Relaxed structures from a DFT study of Al on Ti's site paired with one Ti vacancy in Al2Ti (Cmmm)

They can include metastable forms and reference structures, such as a clean host or a free molecule. Learned potentials proposed many of the starting structures, and made any amorphous part.

A periodic cell (Al97Ti46), relaxed in r2SCAN:
143
Lattice="-7.8275 0 11.9742 -7.8275 0 -11.9742 7.8275 -12.0748 0" pbc="T T T"
Al -1.957 -9.982 -9.972
Al -5.878 -2.095 -9.982
Al -7.831 -0.003 -9.973
Ti 0.001 -10.189 -7.978
Ti -1.957 -7.941 -7.981
Al -3.907 -6.038 -7.995
Ti -5.87 -4.151 -7.982
Ti -7.833 -1.905 -7.96
Al -9.785 0 -7.972
Al -5.872 -0.011 -7.984
Al -1.957 -10 -5.982
Al 1.959 -9.997 -5.989
Al -3.916 -8.128 -5.988
Al 0.001 -8.128 -5.988
Al -1.957 -6.052 -5.991
Al -5.871 -6.04 -5.983
Al -7.831 -3.967 -5.987
Al -3.911 -3.959 -5.997
Al -9.785 -2.072 -6.009
Al -5.867 -2.094 -5.982
Al -7.825 -0.006 -5.975
Ti -3.92 -10.188 -3.986
Ti 0.005 -10.188 -3.986
Ti 3.917 -10.186 -3.999
Ti -5.868 -7.938 -3.981
Ti -1.957 -7.939 -3.994
Ti 1.953 -7.939 -3.981
Al -3.909 -6.051 -3.991
Al -0.006 -6.051 -3.991
Al -7.833 -6.012 -3.981
Ti -1.957 -4.154 -4.005
Ti -5.824 -4.145 -4.005
Ti -11.726 -1.92 -3.965
Ti -7.845 -1.92 -3.965
Ti -3.905 -1.891 -3.995
Al -9.785 -0.013 -3.974
Al -5.865 -0.008 -3.989
Al -9.787 -3.931 -3.934
Al 3.917 -12.072 -1.996
Al -5.882 -9.993 -1.993
Al -1.957 -9.998 -1.991
Al 1.968 -9.993 -1.993
Al -7.843 -8.101 -2.001
Al -3.915 -8.125 -1.991
Al 0 -8.125 -1.991
Al 3.928 -8.101 -2.001
Al -9.785 -5.975 -2.003
Al -5.876 -6.022 -1.996
Al -1.957 -6.046 -1.995
Al 1.962 -6.022 -1.996
Al -11.762 -3.969 -1.975
Al -7.809 -3.968 -1.977
Al -3.901 -3.96 -1.996
Al -0.013 -3.96 -1.996
Al -5.854 -2.097 -1.996
Al -1.957 -2.083 -1.995
Al -11.757 0 -1.989
Al -7.812 0 -1.989
Al -9.785 -2.06 -1.935
Al -5.89 -12.07 -0.003
Al 1.975 -12.07 -0.003
Al 5.87 -12.068 0.005
Ti -7.835 -10.173 0.003
Ti -3.917 -10.189 0.002
Ti 0.003 -10.188 0.002
Ti 3.92 -10.173 0.003
Ti -9.785 -7.905 0.002
Ti -5.888 -7.92 -0.015
Ti -1.957 -7.936 0.004
Ti 1.973 -7.92 -0.015
Al -3.913 -6.048 -0.001
Al -0.002 -6.048 -0.001
Al -11.683 -5.942 -0.015
Al -7.888 -5.94 -0.016
Ti -1.957 -4.154 0.013
Ti -5.836 -4.146 0.011
Ti 1.921 -4.146 0.011
Ti -11.761 -1.905 -0.016
Ti -7.808 -1.905 -0.017
Ti -3.905 -1.889 0.002
Ti -0.01 -1.888 0.002
Al -9.785 -0.024 0.002
Al -5.88 -9.989 1.994
Al -1.957 -9.995 1.993
Al 1.966 -9.989 1.994
Al -7.837 -8.107 1.99
Al -3.92 -8.124 1.994
Al 0.006 -8.125 1.994
Al 3.922 -8.107 1.99
Al -1.957 -6.055 1.996
Al -9.785 -5.989 1.966
Al -5.881 -6.036 1.987
Al 1.966 -6.036 1.987
Al -11.731 -3.968 1.978
Al -7.838 -3.968 1.978
Al -3.914 -3.961 2.002
Al -0.001 -3.96 2.002
Al -9.784 -2.099 1.971
Al -5.864 -2.095 1.993
Al -1.957 -2.085 2.002
Al -11.752 -0.006 1.984
Al -7.818 -0.006 1.983
Al -3.912 -0.003 2.002
Ti -3.919 -10.19 3.98
Ti 0.005 -10.19 3.98
Ti 3.912 -10.189 3.996
Ti -5.875 -7.92 3.989
Ti -1.957 -7.935 4
Ti 1.961 -7.919 3.99
Al -7.835 -6.038 3.979
Al -3.914 -6.043 3.996
Al -0.001 -6.043 3.996
Ti -9.785 -4.15 4.003
Ti -5.872 -4.151 3.992
Ti -1.958 -4.16 3.957
Ti -11.736 -1.907 3.963
Ti -7.833 -1.907 3.963
Ti -3.909 -1.905 4.014
Al -9.785 -0.01 3.968
Al -5.87 -0.011 3.99
Al -1.957 -9.992 5.972
Al 1.954 -9.997 5.985
Al -3.917 -8.119 5.987
Al 0.002 -8.119 5.987
Al -5.871 -6.041 5.991
Al -1.957 -5.992 6.016
Al -7.831 -3.959 5.977
Al -3.912 -3.967 5.986
Al -9.785 -2.084 5.976
Al -5.875 -2.094 5.992
Al -11.741 -0.008 5.975
Al -7.829 -0.008 5.975
Al -3.917 -0.006 5.999
Ti -0.004 -10.185 7.975
Ti -1.957 -7.945 7.962
Al -3.91 -6.015 7.994
Ti -5.917 -4.145 7.97
Ti -7.837 -1.891 7.979
Al -9.785 0.001 7.974
Al -5.877 -0.008 7.986
Al -0.004 -12.072 9.978
Al -1.957 -9.978 9.974
Al -5.888 -2.096 9.979

A periodic cell (Al97Ti46), relaxed in r2SCAN:
143
Lattice="-7.8275 0 11.9742 -7.8275 0 -11.9742 7.8275 -12.0748 0" pbc="T T T"
Al -5.869 -2.084 -9.979
Al -7.822 -0.005 -9.979
Al -1.948 -9.998 -9.937
Ti 0.001 -10.184 -7.989
Al -3.908 -6.047 -7.999
Ti -5.847 -4.157 -8.015
Ti -7.829 -1.902 -7.971
Al -9.786 0 -7.985
Al -5.869 -0.005 -7.982
Ti -1.953 -7.922 -7.938
Al 3.912 -12.072 -5.984
Al -1.958 -9.995 -5.987
Al 1.961 -9.996 -5.986
Al -3.919 -8.118 -5.987
Al 0.002 -8.121 -5.983
Al -5.871 -6.018 -5.986
Al -1.964 -6.029 -5.981
Al -7.821 -3.96 -6.013
Al -3.917 -3.955 -5.992
Al -9.787 -2.063 -6.031
Al -5.869 -2.093 -5.983
Al -7.823 0.001 -5.986
Al 1.96 -12.073 -3.985
Ti -3.913 -10.19 -3.997
Ti -0.001 -10.187 -3.991
Ti 3.921 -10.168 -3.976
Ti -5.852 -7.935 -4.005
Ti -1.963 -7.929 -3.997
Ti 1.932 -7.937 -4.002
Al -7.831 -6.008 -3.998
Al -3.924 -6.035 -3.972
Al -0.007 -6.035 -3.987
Ti -5.86 -4.145 -3.976
Ti -1.966 -4.147 -3.989
Al -9.785 -3.925 -3.995
Ti -11.728 -1.908 -3.995
Ti -7.848 -1.913 -3.987
Ti -3.913 -1.891 -3.99
Al -9.785 -0.01 -3.994
Al 0.006 -12.071 -1.995
Al 3.91 -12.066 -1.988
Al -5.868 -9.997 -2.002
Al -1.962 -9.994 -1.995
Al 1.962 -9.98 -1.989
Al -7.811 -8.118 -2.049
Al -3.921 -8.119 -1.995
Al -0.009 -8.121 -1.999
Al -9.744 -6.027 -1.992
Al -5.944 -6.041 -1.96
Al -1.965 -6.04 -1.992
Al 1.963 -6.039 -1.995
Al -11.742 -3.978 -1.971
Al -7.841 -3.994 -1.954
Al -3.919 -3.959 -1.987
Al -0.011 -3.956 -1.988
Al -9.787 -2.064 -1.959
Al -5.875 -2.09 -1.998
Al -1.961 -2.081 -1.993
Al -11.749 -0.001 -2.002
Al 1.956 -12.065 -0.004
Al 5.875 -12.056 0.002
Ti -7.839 -10.151 -0.001
Ti -3.92 -10.19 0.002
Ti -0.006 -10.18 0.001
Ti 3.966 -10.123 -0.002
Al -9.628 -8.038 0.002
Ti -5.874 -7.951 -0.016
Ti -1.968 -7.927 0.002
Ti 1.946 -7.922 -0.017
Al -11.702 -6.085 -0.001
Al -3.942 -6.048 -0.002
Al -0.005 -6.041 -0.002
Ti -9.801 -4.155 0.049
Ti -1.971 -4.152 0.008
Ti -5.853 -4.136 0.009
Ti 1.938 -4.145 0.012
Ti -11.736 -1.909 -0.018
Ti -7.838 -1.926 -0.016
Ti -3.917 -1.878 0.001
Ti -0.005 -1.887 0.001
Al -13.697 -0.006 -0.004
Al -9.785 0.001 -0.002
Al 3.91 -12.066 1.989
Al -5.867 -9.995 2.001
Al -1.961 -9.989 1.996
Al 1.96 -9.976 1.987
Al -7.805 -8.132 2.044
Al -3.925 -8.119 1.996
Al -0.003 -8.12 1.998
Al 3.916 -8.107 2.018
Al -9.744 -6.093 1.982
Al -5.939 -6.053 1.954
Al 1.962 -6.058 1.988
Al -1.965 -6.047 1.989
Al -11.742 -3.969 1.99
Al -7.83 -3.981 1.974
Al -3.929 -3.958 1.989
Al 0 -3.956 1.992
Al -9.788 -2.094 1.996
Al -5.876 -2.081 1.993
Al -1.961 -2.081 1.994
Al -11.743 -0.009 1.994
Al -7.826 -0.003 1.988
Ti -1.966 -4.152 3.946
Ti -3.912 -10.191 3.989
Ti -0.003 -10.188 3.984
Ti 3.912 -10.173 3.978
Ti -5.853 -7.919 4.017
Ti -1.962 -7.926 3.999
Ti 1.932 -7.921 4.018
Al -7.828 -6.042 4.002
Al -3.926 -6.03 3.971
Al -0.005 -6.03 3.987
Ti -9.783 -4.15 3.976
Ti -5.897 -4.153 3.964
Ti -11.741 -1.889 3.994
Ti -7.831 -1.894 3.986
Ti -3.916 -1.898 4
Al -9.784 -0.003 3.989
Al -5.873 0.001 3.986
Al 3.907 -12.072 5.984
Al -1.958 -9.984 5.981
Al 1.952 -9.996 5.984
Al -3.916 -8.109 5.989
Al -0.001 -8.114 5.985
Al -5.866 -6.019 5.995
Al -1.963 -5.982 5.992
Al -7.831 -3.956 5.985
Al -3.927 -3.959 5.964
Al -9.786 -2.087 5.984
Al -5.876 -2.094 5.988
Al -7.829 -0.001 5.985
Ti -1.951 -7.915 7.927
Ti -0.005 -10.18 7.99
Al -3.905 -6.013 7.998
Ti -5.888 -4.148 8.001
Ti -7.833 -1.896 7.982
Al -9.786 -0.004 7.985
Al -5.874 -0.005 7.982
Al -1.947 -9.995 9.936
Al -3.9 -8.093 9.953
Al -5.874 -2.092 9.975
Al -7.822 -0.005 9.98

A periodic cell (Al97Ti46), relaxed in r2SCAN:
143
Lattice="-7.8275 0 11.9742 -7.8275 0 -11.9742 7.8275 -12.0748 0" pbc="T T T"
Al -1.96 -9.985 -9.975
Al -5.869 -2.102 -9.988
Al -7.827 -0.007 -9.978
Al -1.956 -12.071 -7.978
Ti 0.003 -10.182 -7.988
Ti -1.954 -7.931 -7.996
Al -3.906 -6.039 -8.005
Ti -5.873 -4.153 -7.985
Ti -7.833 -1.904 -7.964
Al -5.871 -0.011 -7.988
Al 0.004 -12.073 -5.984
Al -1.958 -9.992 -5.99
Al 1.96 -9.992 -5.991
Al -3.917 -8.126 -5.992
Al 0 -8.125 -5.988
Al -1.964 -6.057 -5.984
Al -5.87 -6.041 -5.985
Al -7.829 -3.966 -5.995
Al -3.915 -3.964 -5.992
Al -9.786 -2.067 -6.019
Al -5.867 -2.093 -5.984
Al -1.958 -12.073 -3.991
Ti -3.92 -10.188 -3.992
Ti 0.003 -10.183 -3.993
Ti 3.916 -10.184 -3.997
Ti -5.871 -7.941 -3.98
Ti -1.965 -7.938 -3.991
Ti 1.955 -7.934 -3.976
Al -3.921 -6.052 -3.973
Al -0.01 -6.051 -3.989
Al -7.824 -6.021 -3.993
Ti -5.831 -4.15 -4.003
Ti -1.963 -4.157 -4.002
Al -9.775 -3.933 -3.973
Ti -11.726 -1.915 -3.977
Ti -7.845 -1.904 -3.983
Ti -3.905 -1.888 -3.997
Al -5.864 -0.001 -3.993
Al 0.016 -12.066 -1.997
Al 3.914 -12.072 -1.999
Al -5.878 -9.999 -1.995
Al -1.96 -9.998 -1.993
Al 1.962 -9.993 -1.997
Al -7.834 -8.095 -1.979
Al -3.921 -8.123 -1.99
Al -0.006 -8.126 -1.994
Al 3.921 -8.104 -1.998
Al -9.748 -5.974 -2.001
Al -5.938 -6.032 -1.959
Al -1.964 -6.046 -1.993
Al 1.955 -6.025 -1.996
Al -11.766 -3.978 -2
Al -7.783 -3.962 -2.026
Al -3.913 -3.964 -1.992
Al -0.017 -3.962 -1.994
Al -5.857 -2.087 -2.005
Al -1.961 -2.085 -1.996
Al -9.774 -2.016 -1.998
Al -11.754 -0.005 -1.991
Al 5.87 -12.071 0.004
Ti -7.832 -10.162 0.003
Ti -3.922 -10.196 0.003
Ti 0.003 -10.185 0.001
Ti 3.917 -10.179 0.002
Ti -9.804 -7.938 0.001
Ti -5.873 -7.942 -0.013
Ti -1.969 -7.933 0.004
Ti 1.962 -7.93 -0.015
Al -0.008 -6.051 -0.002
Al -11.707 -5.995 -0.012
Al -3.939 -6.045 -0.002
Ti -1.969 -4.157 0.013
Ti 1.917 -4.154 0.01
Ti -5.841 -4.125 0.007
Al -9.629 -4.045 -0.024
Ti -11.69 -1.958 -0.018
Ti -7.837 -1.929 -0.017
Ti -3.913 -1.885 0.001
Ti -0.013 -1.894 0.001
Al -13.703 -0.015 -0.002
Al -9.779 -0.011 -0.001
Al -5.863 0 -0.003
Al -5.876 -9.995 1.995
Al -1.96 -9.994 1.994
Al 1.959 -9.99 1.996
Al -7.831 -8.1 1.971
Al -3.925 -8.123 1.994
Al -0.001 -8.125 1.995
Al 3.914 -8.11 1.988
Al -1.964 -6.054 1.992
Al -9.745 -5.993 1.966
Al -5.937 -6.039 1.953
Al 1.961 -6.039 1.988
Al -11.729 -3.976 2.001
Al -7.815 -3.953 2.024
Al -3.925 -3.963 1.996
Al -0.003 -3.961 1.998
Al -9.775 -2.081 2.024
Al -5.865 -2.085 1.998
Al -1.961 -2.087 2
Al -11.744 -0.015 1.983
Al -7.821 -0.001 1.987
Al -3.914 -0.002 2.002
Ti -1.962 -4.16 3.949
Ti -3.917 -10.19 3.983
Ti 0.001 -10.186 3.985
Ti 3.909 -10.187 3.995
Ti -5.874 -7.92 3.99
Ti -1.965 -7.933 3.994
Ti 1.958 -7.917 3.988
Al -7.828 -6.045 3.995
Al -3.924 -6.042 3.978
Al -0.006 -6.042 3.993
Ti -9.78 -4.161 4.033
Ti -5.875 -4.156 3.99
Ti -11.736 -1.905 3.97
Ti -7.833 -1.895 3.975
Ti -3.909 -1.9 4.013
Al -9.785 0.001 3.981
Al -5.871 -0.005 3.992
Al -1.958 -9.984 5.981
Al 1.952 -9.993 5.985
Al -3.915 -8.114 5.992
Al -0.003 -8.115 5.989
Al -5.867 -6.04 5.995
Al -1.962 -5.992 6.008
Al -7.83 -3.96 5.984
Al -3.914 -3.968 5.981
Al -9.785 -2.085 5.983
Al -5.876 -2.092 5.992
Al -11.742 -0.004 5.978
Al -7.829 -0.002 5.982
Al -3.92 -0.001 5.994
Al -1.956 -12.071 7.977
Ti -0.002 -10.18 7.984
Ti -1.954 -7.931 7.982
Al -3.906 -6.008 8.007
Ti -5.92 -4.146 7.972
Ti -7.837 -1.892 7.982
Al -5.877 -0.007 7.987
Al -1.959 -9.98 9.976
Al -5.878 -2.102 9.982
Al -7.827 -0.002 9.982

A periodic cell (Al97Ti46), relaxed in r2SCAN:
143
Lattice="-7.8275 0 11.9742 -7.8275 0 -11.9742 7.8275 -12.0748 0" pbc="T T T"
Al 0.002 -12.057 -9.986
Al -5.868 -2.082 -9.982
Al -1.965 -9.983 -9.935
Al -1.952 -12.068 -7.983
Al 1.952 -12.069 -7.993
Ti -0.001 -10.154 -8.002
Al -3.907 -6.041 -7.985
Ti -5.859 -4.152 -7.987
Ti -7.829 -1.894 -7.972
Ti -1.973 -7.938 -7.911
Al -1.954 -9.998 -5.981
Al 1.956 -9.999 -5.992
Al -3.92 -8.129 -5.981
Al 0.003 -8.122 -5.979
Al -5.875 -6.032 -5.987
Al -1.957 -6.043 -5.967
Al -7.822 -3.966 -6.008
Al -3.918 -3.952 -5.983
Al -9.777 -2.068 -6.02
Al -5.871 -2.087 -5.983
Al -7.822 0 -5.984
Ti -3.911 -10.191 -3.99
Ti 0.003 -10.197 -3.988
Ti 3.911 -10.186 -3.996
Ti -5.846 -7.939 -4.015
Ti -1.956 -7.936 -3.996
Ti 1.94 -7.941 -4.004
Al -7.831 -6.024 -3.987
Al -3.911 -6.044 -3.98
Al 0.005 -6.045 -3.969
Ti -5.826 -4.147 -4.016
Ti -1.957 -4.149 -3.999
Al -9.799 -3.944 -3.983
Ti -11.732 -1.897 -3.992
Ti -7.84 -1.935 -3.969
Ti -3.903 -1.885 -3.989
Al -9.78 -0.009 -3.989
Al -5.869 -0.013 -3.984
Al 3.902 -8.111 -2.06
Al -3.929 -12.068 -1.992
Al 3.911 -12.073 -1.989
Al -5.878 -9.971 -1.993
Al -1.95 -10.001 -1.991
Al 1.962 -10.001 -1.995
Al -3.904 -8.116 -2.003
Al 0.01 -8.124 -1.99
Al -7.842 -8.046 -2.018
Al -9.824 -6.035 -2.004
Al -5.923 -6.033 -1.979
Al -1.942 -6.042 -1.991
Al 2.037 -6.037 -1.965
Al -7.799 -4.024 -1.991
Al -3.899 -3.965 -1.999
Al 0.004 -3.959 -1.988
Al -5.862 -2.108 -1.995
Al -1.95 -2.077 -1.992
Al -9.796 -2.032 -2.001
Al -7.814 -0.015 -1.987
Al -5.876 -12.058 -0.003
Al 5.872 -12.043 0.003
Ti -3.911 -10.182 0.002
Ti 0.01 -10.199 0.004
Ti -7.875 -10.089 -0.003
Ti 3.94 -10.132 -0.001
Al -9.906 -7.995 0.003
Ti -5.834 -7.928 -0.022
Ti -1.943 -7.93 0.004
Ti 1.98 -7.939 -0.013
Ti -7.976 -6.019 -0.027
Al -3.895 -6.046 -0.002
Al 0.035 -6.047 -0.001
Ti -1.944 -4.154 0.013
Al -9.917 -4.084 -0.018
Ti -5.806 -4.145 0.008
Ti 1.949 -4.137 0.01
Ti -7.874 -1.997 -0.02
Ti -11.716 -1.948 -0.019
Ti -3.901 -1.889 0.001
Ti 0.002 -1.874 0.001
Al -9.783 -0.024 0
Al -5.868 -0.02 -0.001
Al -5.88 -9.963 1.988
Al -1.952 -9.996 1.992
Al 1.964 -9.997 1.995
Al -3.914 -8.114 2.001
Al 0.016 -8.124 1.993
Al -7.842 -8.041 1.996
Al -1.942 -6.052 1.99
Al -9.799 -6.029 1.981
Al -5.939 -6.043 1.963
Al 2.038 -6.045 1.959
Al -11.746 -3.965 2.04
Al -7.846 -4.03 1.991
Al -3.912 -3.965 2.003
Al 0.018 -3.959 1.991
Al -9.794 -2.097 2.03
Al -5.874 -2.112 1.991
Al -1.951 -2.079 1.996
Al -11.748 -0.005 1.983
Al -7.823 -0.026 1.98
Al -3.918 -0.005 1.993
Al 3.902 -8.114 2.052
Ti -1.952 -4.155 3.944
Ti -3.912 -10.192 3.978
Ti 0.003 -10.199 3.975
Ti 3.908 -10.191 3.993
Ti -5.856 -7.916 4.022
Ti -1.959 -7.931 3.999
Ti 1.947 -7.921 4.012
Al -7.842 -6.038 3.986
Al -3.915 -6.035 3.984
Al 0.01 -6.036 3.972
Ti -5.871 -4.152 4.004
Ti -11.743 -1.888 3.988
Ti -7.834 -1.923 3.968
Ti -3.903 -1.903 4.014
Al -9.781 -0.008 3.98
Al -5.874 -0.019 3.983
Ti -9.8 -4.139 4.068
Al -1.955 -9.99 5.968
Al 1.951 -10.001 5.983
Al -3.923 -8.121 5.976
Al 0.006 -8.117 5.974
Al -5.874 -6.031 5.994
Al -1.956 -5.984 5.99
Al -7.825 -3.957 5.995
Al -3.915 -3.961 5.979
Al -9.781 -2.079 5.992
Al -5.877 -2.088 5.994
Al -11.742 0 5.982
Al -7.828 -0.002 5.982
Al -3.919 0.001 5.991
Ti -1.971 -7.942 7.888
Al -1.953 -12.067 7.983
Al 1.947 -12.064 7.99
Ti -0.007 -10.152 7.997
Al -3.915 -6.025 7.985
Ti -5.904 -4.148 7.973
Ti -7.832 -1.881 7.989
Al -1.965 -9.981 9.931
Al -3.956 -3.969 9.938
Al 0.001 -12.054 9.988
Al -5.877 -2.082 9.975

A periodic cell (Al97Ti46), relaxed in r2SCAN:
143
Lattice="-7.8275 0 11.9742 -7.8275 0 -11.9742 7.8275 -12.0748 0" pbc="T T T"
Al 0 -12.064 -9.982
Al -5.872 -2.085 -9.984
Al -1.963 -9.994 -9.927
Al -3.908 -8.101 -9.929
Ti -0.004 -10.159 -7.997
Al -3.9 -6.035 -7.989
Ti -5.853 -4.15 -8.001
Ti -7.832 -1.899 -7.971
Al -9.782 0.001 -7.978
Al -5.875 -0.001 -7.993
Ti -1.968 -7.946 -7.895
Al -1.954 -10.004 -5.972
Al 1.954 -10.001 -5.989
Al -3.923 -8.129 -5.98
Al 0.004 -8.123 -5.97
Al -5.87 -6.028 -5.993
Al -1.961 -6.037 -5.968
Al -7.822 -3.964 -6.012
Al -3.92 -3.95 -5.988
Al -9.78 -2.071 -6.014
Al -5.87 -2.09 -5.987
Al -7.825 -0.003 -5.979
Ti -3.914 -10.193 -3.989
Ti 0.006 -10.194 -3.982
Ti 3.913 -10.186 -4.002
Ti -5.847 -7.941 -4.021
Ti -1.963 -7.934 -3.997
Ti 1.941 -7.937 -3.997
Al -7.823 -6.027 -4.021
Al -3.918 -6.04 -3.98
Al -0.004 -6.039 -3.98
Ti -5.84 -4.143 -4.007
Ti -1.965 -4.145 -4
Al -9.779 -3.932 -3.968
Ti -11.724 -1.916 -3.966
Ti -7.841 -1.935 -3.96
Ti -3.908 -1.887 -3.987
Al -9.78 -0.018 -3.973
Al -5.869 -0.012 -3.985
Al -9.775 -6.044 -2.066
Al -3.929 -12.068 -1.989
Al 3.913 -12.07 -1.992
Al -5.88 -9.975 -1.997
Al -1.953 -9.996 -1.991
Al 1.97 -9.987 -1.991
Al -7.842 -8.057 -2.032
Al -3.91 -8.113 -2.005
Al 0.006 -8.12 -1.991
Al -5.935 -6.034 -1.979
Al -1.95 -6.039 -1.993
Al 1.986 -6.025 -1.994
Al -11.75 -3.964 -1.974
Al -3.91 -3.965 -1.995
Al -0.008 -3.954 -1.991
Al -5.864 -2.103 -1.994
Al -1.958 -2.077 -1.99
Al -7.81 -0.004 -1.986
Al -7.838 -4.014 -1.95
Al -9.787 -2.057 -1.937
Al 1.973 -12.068 -0.002
Al -5.89 -12.049 -0.003
Al 5.873 -12.048 0.004
Ti -3.912 -10.179 0.001
Ti 0.004 -10.186 0.002
Ti -7.863 -10.105 -0.003
Ti 3.95 -10.142 0
Al -9.837 -8.073 0
Ti -5.841 -7.931 -0.021
Ti -1.953 -7.928 0.003
Ti 1.999 -7.912 -0.017
Ti -7.99 -6.049 -0.028
Al -3.904 -6.042 -0.002
Al 0.017 -6.044 -0.001
Al -11.6 -5.915 -0.015
Ti -5.846 -4.151 0.009
Ti -1.954 -4.151 0.014
Ti 1.938 -4.136 0.013
Ti -11.76 -1.901 -0.018
Ti -7.815 -1.931 -0.018
Ti -3.91 -1.885 0.001
Ti -0.007 -1.876 0.002
Al -9.78 -0.028 0.002
Al -5.881 -9.966 1.991
Al -1.954 -9.992 1.992
Al 1.97 -9.983 1.99
Al -7.841 -8.053 2.01
Al -3.919 -8.112 2.003
Al 0.012 -8.121 1.992
Al -9.765 -6.058 2.032
Al -5.948 -6.046 1.962
Al -1.949 -6.05 1.992
Al 1.99 -6.04 1.984
Al -11.713 -3.971 1.979
Al -7.868 -4.023 1.954
Al -3.922 -3.966 2
Al 0.006 -3.955 1.996
Al -9.785 -2.1 1.974
Al -5.874 -2.105 1.991
Al -1.958 -2.08 1.996
Al -11.752 0 1.982
Al -7.815 -0.011 1.98
Al -3.916 -0.001 1.996
Ti -1.962 -4.153 3.947
Ti -3.915 -10.193 3.978
Ti 0.006 -10.198 3.972
Ti 3.91 -10.191 3.998
Ti -5.861 -7.916 4.025
Ti -1.965 -7.931 4
Ti 1.952 -7.917 4.004
Al -7.838 -6.036 4.009
Al -3.923 -6.032 3.982
Al 0.002 -6.034 3.982
Ti -9.79 -4.131 4.048
Ti -5.884 -4.149 3.994
Ti -11.737 -1.9 3.967
Ti -7.836 -1.922 3.961
Ti -3.908 -1.904 4.011
Al -9.782 -0.015 3.967
Al -5.873 -0.018 3.986
Al -1.955 -9.996 5.961
Al 1.952 -10.003 5.981
Al -3.927 -8.12 5.975
Al 0.008 -8.119 5.965
Al -5.872 -6.026 5.999
Al -1.96 -5.983 5.989
Al -7.827 -3.953 5.998
Al -3.917 -3.961 5.983
Al -9.784 -2.079 5.987
Al -5.875 -2.091 5.996
Al -11.741 -0.007 5.976
Al -7.83 -0.006 5.979
Al -3.916 -0.008 5.999
Ti -1.968 -7.952 7.874
Al -1.955 -12.072 7.979
Al 1.949 -12.073 7.992
Ti -0.009 -10.158 7.992
Al -3.907 -6.017 7.983
Ti -5.9 -4.144 7.987
Ti -7.835 -1.884 7.99
Al -1.964 -9.991 9.924
Al -3.905 -8.097 9.917
Al -0.002 -12.06 9.986
Al -5.883 -2.084 9.982
